Relaxed structures from a DFT study of these cases:
- an O vacancy with added N near the interface of amorphous Al2O3 on amorphous InGaZnO4
- an O vacancy near the interface of amorphous Al2O3 on amorphous InGaZnO4

They can include metastable forms and reference structures, such as a clean host or a free molecule. Learned potentials proposed many of the starting structures, and made any amorphous part.

A periodic cell (Al52Ga20In20NO157Zn20, charge +1), relaxed in r2SCAN:
270
Lattice="11 0 0 0 11 0 0 0 25.6374" pbc="T T T"
Ga 8.307 3.78 0.086
O 0.354 9.999 0.241
O 7.572 9.476 0.286
In 2.555 3.938 0.426
O 5.695 7.125 0.631
Zn 3.53 0.585 0.692
Zn 6.893 0.208 0.761
O 8.91 5.429 0.919
Ga 5.662 5.244 1.083
In 3.605 7.506 1.083
In 9.454 9.167 1.06
O 5.784 3.206 1.17
In 0.001 6.221 1.208
O 1.464 7.784 1.163
O 3.813 5.364 1.308
Zn 10.959 2.99 1.538
O 3.019 2.241 1.639
O 9.029 2.965 1.594
O 3.377 9.852 1.588
O 0.294 1.08 1.68
Zn 1.502 9.696 1.854
O 0.83 4.533 2.239
O 5.806 0.314 2.406
O 9.637 7.562 2.534
O 8.783 10.675 2.453
Ga 5.818 2.15 2.603
O 6.392 5.549 2.855
Zn 8.421 5.828 2.858
Ga 10.368 0.365 3.079
O 4.314 7.717 3.09
Ga 2.835 2.072 3.441
Zn 8.863 2.929 3.523
O 0.38 9.78 3.478
In 4.274 9.912 3.497
O 1.042 6.77 3.72
O 7.192 2.112 3.823
O 4.594 2.711 3.899
Zn 4.965 4.73 3.985
Ga 1.305 4.915 3.998
Ga 10.712 8.022 3.983
O 2.877 0.388 4.121
O 9.304 4.642 4.208
In 7.372 10.946 4.152
Zn 2.868 7.158 4.262
In 6.031 7.35 4.313
O 1.649 3.05 4.396
O 10.104 1.53 4.476
O 6.018 9.415 4.485
O 3.186 5.231 4.578
O 7.912 6.957 5.04
Zn 1.593 10.223 5.029
O 2.956 8.872 5.12
Ga 5.684 2.452 5.53
O 6.147 4.26 5.54
O 8.774 10.097 5.478
Zn 0.135 2.964 5.683
O 10.647 8.168 5.785
O 6.561 0.922 5.945
O 0.819 4.935 5.907
In 8.267 5.043 5.95
O 5.039 6.843 6.134
In 2.775 4.081 6.393
In 9.761 0.58 6.492
O 4.111 2.352 6.6
In 8.66 8.281 6.622
Zn 0.27 6.566 6.743
O 0.822 10.779 6.727
In 3.858 8.313 6.938
O 9.707 2.655 7.025
Zn 2.705 0.949 7.118
O 1.48 2.559 7.199
O 4.119 10.413 7.32
Zn 5.639 5.404 7.366
O 9.394 6.326 7.394
O 1.732 7.701 7.604
In 6.321 10.844 7.674
O 7.423 4.45 7.78
O 7.017 8.839 7.811
Ga 0.794 9.31 7.882
O 8.41 0.431 8.136
O 3.984 4.53 8.052
In 8.063 2.568 8.511
O 6.051 1.895 8.646
Ga 4.378 2.72 8.562
O 10.092 9.052 8.602
In 0.221 3.061 8.814
Zn 8.526 5.523 9.022
O 3.295 1.179 9.125
O 4.168 8.329 9.054
Ga 3.844 10.227 9.23
O 5.913 6.118 9.255
O 1.923 9.771 9.345
O 10.915 1.12 9.529
Zn 2.234 7.61 9.578
O 9.413 3.816 9.653
In 6.286 8.155 9.659
O 5.663 10.401 9.822
O 1.677 3.889 10.026
In 9.326 10.925 9.984
Zn 1.608 0.522 10.117
Ga 9.973 7.899 10.115
O 8.303 7.068 10.22
Ga 4.66 5.277 10.294
O 4.519 3.411 10.386
O 0.472 6.915 10.358
Zn 6.084 1.279 10.555
O 8.039 1.507 10.581
O 3.179 6.397 10.753
Ga 2.868 2.987 11.199
O 9.753 9.364 11.283
In 1.197 5.329 11.595
O 2.166 1.381 11.705
In 9.179 2.82 11.729
O 3.385 9.343 11.812
O 5.898 8.459 11.943
O 5.427 5.899 11.986
Zn 7.526 6.264 11.955
Ga 4.221 7.494 11.955
O 5.2 1.211 12.237
O 10.938 3.677 12.259
O 8.125 4.525 12.396
Zn 5.01 10.31 12.365
O 2.837 4.226 12.539
O 10.117 1.054 12.758
Ga 0.938 1.228 13.052
Ga 9.802 8.921 13.079
O 8.307 7.73 13.199
Ga 2.298 9.1 13.312
Zn 4.367 4.888 13.413
O 0.555 8.253 13.392
O 3.275 7.331 13.497
O 0.607 5.586 13.639
Ga 5.925 2.018 13.681
O 7.781 2.163 13.747
Ga 6.697 8.416 13.757
O 1.526 10.718 13.918
O 5.878 3.828 14.006
O 6.251 10.169 14.05
Al 0.068 3.974 14.06
Al 7.759 4.038 14.056
O 1.007 2.498 14.332
Al 0.67 6.967 14.631
O 9.496 9.918 14.572
In 9.306 1.054 14.781
O 9.446 3.77 14.838
O 7.48 5.555 15.035
O 3.127 9.21 15.096
O 5.757 7.586 15.218
O 4.144 5.673 15.336
Al 3.666 7.487 15.316
O 5.328 1.431 15.371
O 10.222 7.21 15.584
O 1.993 6.758 15.732
Al 1.951 10.401 15.658
Al 6.189 10.905 15.656
O 3.082 3.378 15.84
Al 5.843 5.664 15.828
Al 8.668 6.459 16.039
Al 9.842 8.947 16.021
Al 1.421 2.493 16.086
O 0.673 4.242 16.097
Al 2.463 5.03 16.077
O 7.831 0.281 16.215
O 2.249 0.963 16.315
Al 4.606 2.734 16.418
O 8.212 8.217 16.357
O 0.467 9.63 16.387
O 10.547 1.85 16.477
Al 9.839 3.556 16.672
O 5.763 4.073 16.78
O 5.55 9.729 16.795
Al 6.537 8.198 16.927
O 8.093 2.77 17.233
O 8.951 5.121 17.188
O 3.987 7.64 17.284
O 6.671 6.365 17.371
Al 7.312 4.29 17.615
O 2.734 10.115 17.702
Al 7.909 1.115 17.773
O 2.527 5.195 17.85
Al 4.211 9.286 17.848
O 4.294 1.885 17.922
Al 2.634 1.004 18.149
O 1.549 2.549 18.066
Al 0.988 9.538 18.103
Al 2.768 6.853 18.329
O 10.318 3.484 18.528
Al 10.895 1.76 18.64
Al 1.183 4.27 18.646
O 1.385 7.891 18.567
O 10.216 9.055 18.62
O 6.5 0.491 18.665
O 6.794 8.481 18.71
O 0.884 0.179 18.836
O 9.331 0.779 18.763
O 0.14 5.686 19.009
Al 7.239 6.768 19.134
O 7.502 4.676 19.335
Al 9.469 4.993 19.299
Al 10.716 7.398 19.311
O 8.967 6.783 19.368
Al 5.103 1.442 19.454
O 4.596 9.306 19.633
Al 9.495 10.276 19.677
Al 6.417 9.931 19.798
O 3.374 0.799 19.893
O 3.525 6.714 19.928
O 1.959 4.193 20.315
O 5.994 6.354 20.332
O 5.965 2.76 20.404
O 0.466 1.898 20.457
O 8.015 10.142 20.544
Al 0.988 0.181 20.726
Al 6.156 4.587 20.738
Al 4.891 7.723 20.741
O 2.051 9.716 20.836
O 5.606 0.295 20.921
Al 3.013 5.435 21.019
O 0.128 7.44 21.041
Al 3.758 10.362 20.986
O 9.732 4.687 21.075
O 10.455 10.363 21.107
Al 1.371 2.967 21.461
O 6.248 8.719 21.476
O 4.424 4.529 21.616
Al 6.542 1.641 21.733
Al 0.158 5.729 21.848
Al 1.69 8.152 21.782
O 3.671 8.318 21.982
O 1.939 6.3 22.105
O 8.228 2.151 22.208
Al 7.65 9.512 22.151
Al 8.759 3.9 22.326
O 7.164 4.717 22.26
O 2.771 2.38 22.422
O 1.037 0.434 22.547
O 0.623 4.006 22.616
O 3.896 10.882 22.802
Al 4.175 3.314 22.882
Al 10.659 10.206 22.879
O 9.123 8.993 22.988
O 7.105 0.017 23.124
O 5.62 2.297 23.114
Al 2.506 0.845 23.306
O 10.276 5.992 23.345
O 0.817 8.843 23.295
O 5.087 6.459 23.458
Al 4.199 7.929 23.612
Al 6.598 5.68 23.659
Al 8.428 1.255 23.776
Al 9.456 7.425 23.836
Al 5.379 10.803 23.784
O 9.259 3.71 24.07
O 9.957 0.438 24.154
Al 0.019 4.222 24.237
N 7.709 7.022 24.274
O 5.437 9.092 24.262
O 4.063 3.449 24.64
O 2.893 8.059 24.759
O 2.143 0.684 24.976
Al 5.712 2.631 25.027
O 6.614 4.51 25.039
Al 1.117 8.447 25.045
O 7.523 1.915 25.168
Al 6.622 8.173 25.242
O 5.209 0.792 25.26
O 0.45 2.708 25.25
O 1.057 5.22 25.28
O 10.35 7.756 25.334
Al 0.41 0.854 25.451

A periodic cell (Al52Ga20In20NO157Zn20, net moment 1 μB), relaxed in r2SCAN:
270
Lattice="11 0 0 0 11 0 0 0 25.6374" pbc="T T T"
Ga 8.352 3.794 0.081
O 9.273 5.455 0.337
O 7.565 9.509 0.325
O 0.37 10.002 0.257
In 2.626 3.956 0.438
O 5.764 7.166 0.616
Zn 6.905 0.272 0.669
Zn 3.539 0.612 0.662
In 9.472 9.207 1.011
O 5.81 3.238 1.143
Ga 5.729 5.285 1.066
In 3.673 7.54 1.05
O 1.546 7.818 1.191
O 3.884 5.396 1.335
In 0.18 6.212 1.304
Zn 10.934 2.999 1.538
O 3.059 2.252 1.642
O 9.011 3.042 1.613
O 3.422 9.886 1.574
O 0.323 1.09 1.698
Zn 1.546 9.725 1.844
O 0.893 4.481 2.277
O 5.871 0.335 2.382
O 9.647 7.51 2.543
O 8.849 10.633 2.497
Ga 5.872 2.172 2.573
O 6.487 5.582 2.845
Ga 10.412 0.372 3.098
O 4.359 7.748 3.079
Zn 8.429 6.045 3.223
Ga 2.884 2.081 3.439
Zn 8.871 2.983 3.524
O 0.43 9.777 3.485
In 4.324 9.944 3.468
O 1.06 6.752 3.669
O 7.221 2.127 3.828
O 4.643 2.728 3.881
Zn 5.029 4.745 3.964
Ga 1.363 4.903 4.021
Ga 10.757 8.036 3.968
O 2.921 0.396 4.12
In 7.417 10.96 4.142
Zn 2.888 7.17 4.209
O 9.362 4.652 4.293
O 1.724 3.045 4.444
In 6.005 7.386 4.371
O 10.134 1.541 4.492
O 6.043 9.447 4.501
O 3.238 5.251 4.564
Zn 1.639 10.237 5.035
O 7.902 6.929 5.061
O 2.974 8.861 5.109
Ga 5.721 2.457 5.518
O 6.19 4.265 5.54
O 8.793 10.098 5.504
Zn 0.149 2.971 5.681
O 10.648 8.126 5.764
O 0.865 4.944 5.912
O 6.608 0.935 5.95
In 8.292 4.983 6.035
O 5.047 6.854 6.172
In 2.809 4.06 6.376
In 9.771 0.599 6.509
O 4.144 2.341 6.589
In 8.694 8.284 6.652
O 0.83 10.772 6.719
Zn 0.283 6.555 6.76
In 3.835 8.315 6.947
O 9.691 2.692 7.018
Zn 2.724 0.956 7.119
O 1.485 2.553 7.198
O 4.125 10.417 7.312
Zn 5.638 5.421 7.407
O 9.405 6.311 7.418
O 1.73 7.708 7.611
In 6.34 10.841 7.667
O 7.403 4.448 7.843
O 7.03 8.832 7.811
Ga 0.801 9.323 7.897
O 3.99 4.519 8.037
O 8.428 0.433 8.16
In 8.067 2.564 8.541
Ga 4.395 2.728 8.568
O 10.096 9.036 8.59
O 6.057 1.887 8.653
In 0.236 3.068 8.821
O 3.309 1.183 9.124
Zn 8.531 5.52 9.068
O 4.168 8.341 9.054
Ga 3.856 10.235 9.225
O 5.906 6.13 9.289
O 1.93 9.779 9.35
O 10.93 1.104 9.48
Zn 2.239 7.612 9.592
O 9.431 3.813 9.662
In 6.284 8.165 9.669
O 5.679 10.401 9.806
O 1.693 3.894 10.021
In 9.337 10.953 10.028
Zn 1.619 0.533 10.116
Ga 9.978 7.902 10.12
O 8.306 7.08 10.231
O 4.527 3.42 10.392
Ga 4.679 5.285 10.354
O 0.474 6.914 10.36
Zn 6.083 1.269 10.565
O 8.037 1.525 10.594
O 3.187 6.407 10.764
Ga 2.873 2.995 11.211
O 9.761 9.368 11.286
In 1.195 5.319 11.605
O 2.166 1.384 11.705
In 9.176 2.842 11.751
O 3.373 9.354 11.821
O 5.887 8.481 11.949
O 5.428 5.922 12.025
Zn 7.516 6.278 11.976
Ga 4.216 7.504 11.973
O 5.191 1.214 12.24
O 10.954 3.658 12.257
O 8.104 4.531 12.39
Zn 4.984 10.318 12.401
O 2.833 4.23 12.542
O 10.105 1.033 12.731
Ga 0.925 1.233 13.045
Ga 9.793 8.933 13.09
O 8.295 7.749 13.198
Ga 2.28 9.105 13.32
Zn 4.348 4.888 13.438
O 0.537 8.258 13.395
O 3.252 7.338 13.501
O 0.575 5.596 13.634
Ga 5.917 2.02 13.689
O 7.775 2.163 13.738
Ga 6.684 8.424 13.768
O 1.513 10.724 13.921
O 5.866 3.824 14.016
Al 7.741 4.047 14.05
Al 0.058 3.975 14.056
O 6.235 10.178 14.059
O 0.981 2.489 14.333
Al 0.641 6.97 14.635
O 9.482 9.923 14.584
In 9.297 1.056 14.78
O 9.427 3.773 14.828
O 7.462 5.567 15.026
O 3.116 9.217 15.095
O 5.737 7.588 15.215
O 4.126 5.679 15.341
Al 3.644 7.491 15.32
O 5.311 1.433 15.374
O 10.197 7.217 15.591
O 1.97 6.761 15.726
Al 1.941 10.406 15.671
Al 6.173 10.91 15.669
O 3.065 3.386 15.827
Al 5.827 5.665 15.828
Al 8.641 6.466 16.047
Al 9.821 8.954 16.046
Al 1.401 2.499 16.081
O 0.655 4.248 16.075
Al 2.442 5.035 16.074
O 7.818 0.283 16.211
O 2.236 0.975 16.309
O 8.183 8.226 16.349
Al 4.584 2.74 16.417
O 0.452 9.632 16.383
O 10.526 1.854 16.463
Al 9.815 3.553 16.665
O 5.745 4.077 16.78
O 5.523 9.724 16.787
Al 6.512 8.197 16.93
O 8.072 2.769 17.22
O 8.927 5.117 17.18
O 3.958 7.637 17.278
O 6.657 6.365 17.366
Al 7.293 4.285 17.617
O 2.706 10.119 17.674
Al 7.886 1.116 17.774
O 2.51 5.199 17.841
Al 4.178 9.285 17.836
O 4.268 1.901 17.92
Al 2.606 1.014 18.148
O 1.522 2.56 18.054
Al 0.963 9.544 18.104
Al 2.741 6.854 18.337
O 10.295 3.484 18.518
O 6.466 0.496 18.634
Al 10.874 1.761 18.645
Al 1.163 4.281 18.642
O 1.368 7.906 18.581
O 10.183 9.052 18.596
O 9.315 0.778 18.749
O 6.763 8.476 18.706
O 0.863 0.184 18.825
O 0.117 5.702 18.946
Al 7.216 6.77 19.144
O 7.49 4.668 19.335
Al 9.462 5.007 19.273
Al 10.696 7.4 19.326
O 8.944 6.785 19.354
Al 5.081 1.45 19.453
O 4.552 9.296 19.608
Al 9.458 10.271 19.671
Al 6.375 9.927 19.795
O 3.326 0.816 19.873
O 3.497 6.709 19.93
O 1.937 4.205 20.307
O 5.968 6.34 20.331
O 0.443 1.899 20.446
O 5.958 2.735 20.421
O 7.967 10.185 20.515
Al 0.944 0.171 20.737
Al 6.133 4.559 20.731
Al 4.868 7.728 20.728
O 2.029 9.722 20.829
O 5.527 0.285 20.87
Al 2.981 5.447 21.04
Al 3.732 10.38 20.959
O 9.756 4.708 21.051
O 0.101 7.413 21.056
O 10.434 10.326 21.086
Al 1.377 2.953 21.442
O 6.224 8.732 21.442
O 4.401 4.526 21.595
Al 6.543 1.558 21.774
Al 1.65 8.162 21.791
Al 0.141 5.734 21.89
O 3.648 8.312 21.967
O 8.239 2.154 22.12
O 1.914 6.299 22.145
O 7.174 4.736 22.246
Al 7.611 9.582 22.155
Al 8.762 3.897 22.253
O 2.775 2.366 22.412
O 0.971 0.449 22.543
O 0.656 3.973 22.62
O 3.851 10.881 22.783
Al 4.166 3.322 22.87
Al 10.543 10.147 22.895
O 6.952 0.095 23.012
O 5.636 2.367 23.105
O 9.008 9.205 23.075
Al 2.455 0.83 23.281
O 0.831 8.878 23.296
O 10.234 5.749 23.426
O 4.995 6.418 23.482
Al 6.54 5.723 23.592
Al 4.177 7.92 23.589
Al 5.335 10.814 23.75
Al 8.653 1.592 23.803
O 9.278 3.426 23.987
O 9.997 0.524 24.231
N 7.66 7.08 24.222
O 5.402 9.108 24.246
Al 0.067 4.178 24.253
O 4.089 3.475 24.636
Al 9.374 6.636 24.593
O 2.897 8.078 24.759
O 2.143 0.689 24.966
Al 5.723 2.639 24.992
O 6.693 4.603 25.039
Al 1.129 8.467 25.021
O 5.199 0.814 25.232
O 7.517 1.948 25.163
Al 6.624 8.256 25.2
O 0.479 2.719 25.29
O 1.149 5.209 25.285
O 10.434 7.736 25.416
Al 0.417 0.863 25.452

A periodic cell (Al52Ga20In20NO157Zn20, charge -1), relaxed in r2SCAN:
270
Lattice="11 0 0 0 11 0 0 0 25.6374" pbc="T T T"
Ga 8.334 3.818 0.086
O 9.277 5.453 0.324
O 7.501 9.471 0.342
O 0.358 10.012 0.259
In 2.601 3.94 0.438
Zn 6.871 0.244 0.641
O 5.695 7.15 0.622
Zn 3.533 0.608 0.659
In 9.433 9.212 0.936
Ga 5.702 5.28 1.04
In 3.634 7.508 1.056
O 5.79 3.222 1.154
O 1.511 7.816 1.211
In 0.136 6.216 1.256
O 3.861 5.356 1.393
O 8.985 3.047 1.619
Zn 10.905 3.023 1.552
O 3.387 9.899 1.594
O 0.316 1.113 1.71
O 3.042 2.234 1.653
Zn 1.514 9.71 1.842
O 0.856 4.51 2.287
O 5.856 0.319 2.393
O 9.63 7.512 2.534
O 8.833 10.624 2.48
Ga 5.845 2.155 2.57
O 6.475 5.587 2.838
Ga 10.388 0.369 3.081
O 4.324 7.751 3.089
Zn 8.422 6.042 3.188
Ga 2.863 2.074 3.445
Zn 8.842 2.982 3.523
O 0.413 9.787 3.497
In 4.3 9.943 3.474
O 1.045 6.767 3.721
O 7.19 2.128 3.836
O 4.623 2.727 3.884
Zn 4.994 4.741 3.914
Ga 1.341 4.917 4.022
Ga 10.73 8.044 3.956
In 7.392 10.947 4.117
O 2.922 0.409 4.178
Zn 2.868 7.178 4.226
O 9.342 4.651 4.29
In 5.988 7.374 4.342
O 1.706 3.054 4.441
O 10.114 1.538 4.486
O 6.019 9.439 4.514
O 3.223 5.253 4.576
O 7.887 6.936 5.046
Zn 1.614 10.236 5.037
O 2.955 8.869 5.128
Ga 5.728 2.465 5.498
O 6.167 4.282 5.526
O 8.764 10.095 5.49
Zn 0.143 2.967 5.676
O 10.625 8.139 5.763
O 0.851 4.937 5.927
O 6.61 0.941 5.951
In 8.264 4.999 6.016
O 5.05 6.864 6.17
In 2.807 4.06 6.371
In 9.752 0.592 6.483
O 4.157 2.35 6.593
In 8.667 8.28 6.628
Zn 0.266 6.563 6.739
O 0.805 10.773 6.726
In 3.835 8.319 6.944
O 9.705 2.676 7.027
Zn 2.742 0.957 7.095
O 1.495 2.543 7.194
O 4.129 10.421 7.315
Zn 5.628 5.415 7.385
O 9.383 6.321 7.409
O 1.715 7.71 7.615
In 6.338 10.845 7.66
O 7.399 4.437 7.83
O 7.03 8.838 7.816
Ga 0.791 9.326 7.901
O 3.984 4.523 8.044
O 8.429 0.431 8.151
In 8.073 2.561 8.537
Ga 4.399 2.727 8.565
O 10.094 9.052 8.622
O 6.061 1.886 8.663
In 0.235 3.065 8.808
O 3.312 1.183 9.121
Zn 8.522 5.521 9.055
O 4.166 8.342 9.051
Ga 3.856 10.237 9.225
O 5.91 6.13 9.273
O 1.93 9.783 9.35
O 10.927 1.122 9.523
Zn 2.235 7.612 9.587
O 9.43 3.817 9.658
In 6.283 8.163 9.667
O 5.679 10.397 9.809
O 1.685 3.898 10.018
In 9.343 10.933 10.008
Zn 1.626 0.54 10.112
Ga 9.974 7.904 10.141
O 8.304 7.076 10.235
Ga 4.677 5.287 10.333
O 4.524 3.422 10.39
O 0.473 6.918 10.37
Zn 6.094 1.262 10.566
O 8.049 1.511 10.593
O 3.19 6.409 10.755
Ga 2.868 3.004 11.207
O 9.753 9.369 11.307
In 1.186 5.32 11.607
O 2.174 1.39 11.705
In 9.189 2.83 11.747
O 3.382 9.35 11.816
O 5.432 5.918 12.01
Zn 7.521 6.273 11.978
Ga 4.223 7.5 11.966
O 5.896 8.476 11.952
O 5.2 1.207 12.239
O 10.96 3.653 12.264
O 8.114 4.524 12.386
Zn 4.994 10.312 12.401
O 2.83 4.239 12.541
O 10.114 1.03 12.751
Ga 0.935 1.233 13.048
Ga 9.798 8.941 13.115
O 8.304 7.747 13.207
Ga 2.29 9.101 13.318
Zn 4.354 4.89 13.432
O 0.545 8.263 13.401
O 3.262 7.331 13.494
O 0.552 5.607 13.628
Ga 5.924 2.016 13.687
O 7.78 2.159 13.737
Ga 6.694 8.422 13.775
O 1.538 10.727 13.916
O 5.871 3.821 14.005
Al 7.748 4.043 14.046
Al 0.067 3.978 14.066
O 6.248 10.178 14.059
O 0.997 2.491 14.331
Al 0.641 6.975 14.641
O 9.495 9.919 14.618
In 9.305 1.055 14.789
O 9.431 3.765 14.828
O 7.468 5.569 15.015
O 3.142 9.218 15.08
O 5.741 7.586 15.213
O 4.137 5.679 15.338
Al 3.658 7.491 15.317
O 5.316 1.43 15.371
O 10.208 7.221 15.612
O 1.982 6.763 15.714
Al 1.975 10.408 15.668
Al 6.182 10.908 15.672
O 3.079 3.392 15.825
Al 5.837 5.665 15.827
O 0.665 4.257 16.048
Al 8.644 6.47 16.043
Al 1.415 2.506 16.079
Al 2.451 5.039 16.073
Al 9.837 8.957 16.099
O 7.823 0.29 16.214
O 2.257 0.984 16.298
O 8.184 8.224 16.345
Al 4.595 2.739 16.417
O 0.488 9.628 16.366
O 10.539 1.86 16.465
Al 9.816 3.555 16.667
O 5.758 4.073 16.771
O 5.534 9.719 16.784
Al 6.521 8.194 16.938
O 8.078 2.768 17.226
O 8.927 5.116 17.169
O 3.963 7.638 17.277
O 6.661 6.361 17.362
Al 7.3 4.286 17.622
O 2.732 10.12 17.654
Al 7.891 1.115 17.784
O 2.508 5.206 17.839
Al 4.2 9.282 17.849
O 4.286 1.901 17.92
O 1.536 2.576 18.035
Al 2.62 1.022 18.138
Al 0.986 9.55 18.087
Al 2.748 6.859 18.343
O 10.301 3.49 18.512
O 10.177 9.059 18.536
O 6.48 0.487 18.642
Al 10.883 1.765 18.629
O 1.371 7.912 18.572
O 9.328 0.773 18.741
Al 1.168 4.285 18.654
O 6.768 8.47 18.707
O 0.893 0.199 18.782
O 0.116 5.706 18.938
Al 7.216 6.764 19.155
O 7.499 4.677 19.335
Al 9.464 5.01 19.285
O 8.949 6.792 19.347
Al 10.7 7.405 19.317
Al 5.1 1.451 19.46
O 4.557 9.291 19.613
Al 9.463 10.265 19.667
Al 6.391 9.906 19.836
O 3.318 0.825 19.87
O 3.492 6.712 19.934
O 1.928 4.212 20.312
O 5.963 6.334 20.331
O 0.467 1.912 20.411
O 5.977 2.728 20.429
O 7.992 10.157 20.54
Al 1.002 0.187 20.686
Al 4.87 7.723 20.75
Al 6.13 4.554 20.757
O 2.063 9.721 20.809
O 5.52 0.284 20.861
Al 2.975 5.451 21.046
O 0.106 7.423 21.046
O 10.507 10.328 21.021
Al 3.754 10.393 20.959
O 9.749 4.711 21.059
O 6.227 8.738 21.429
Al 1.369 2.955 21.454
O 4.393 4.521 21.574
Al 6.538 1.536 21.814
Al 1.662 8.174 21.79
Al 0.129 5.747 21.907
O 3.648 8.284 21.989
O 1.903 6.301 22.147
O 8.241 2.141 22.152
Al 7.636 9.538 22.212
Al 8.748 3.902 22.269
O 7.163 4.727 22.258
O 2.785 2.394 22.413
O 0.999 0.498 22.493
O 0.64 3.971 22.629
O 3.844 10.885 22.776
Al 4.173 3.354 22.887
Al 10.603 10.23 22.851
O 6.887 0.058 23.01
O 5.636 2.393 23.111
O 9.087 9.406 23.089
Al 2.47 0.857 23.275
O 0.864 8.928 23.277
O 10.238 5.767 23.444
O 4.954 6.342 23.503
Al 6.573 5.775 23.621
Al 4.154 7.856 23.615
Al 8.693 1.623 23.836
Al 5.305 10.756 23.773
O 9.28 3.443 24.005
N 7.63 7.138 24.103
O 10.07 0.617 24.253
Al 0.061 4.224 24.266
O 5.338 9.067 24.282
Al 9.267 6.672 24.543
O 4.071 3.463 24.652
O 2.852 8.03 24.767
O 2.14 0.702 24.956
Al 5.732 2.653 24.989
O 6.659 4.545 25.035
Al 1.095 8.468 25.001
O 5.184 0.807 25.228
O 7.519 1.926 25.169
Al 6.628 8.169 25.155
O 0.519 2.769 25.324
O 1.171 5.244 25.278
O 10.407 7.736 25.377
Al 0.432 0.897 25.473
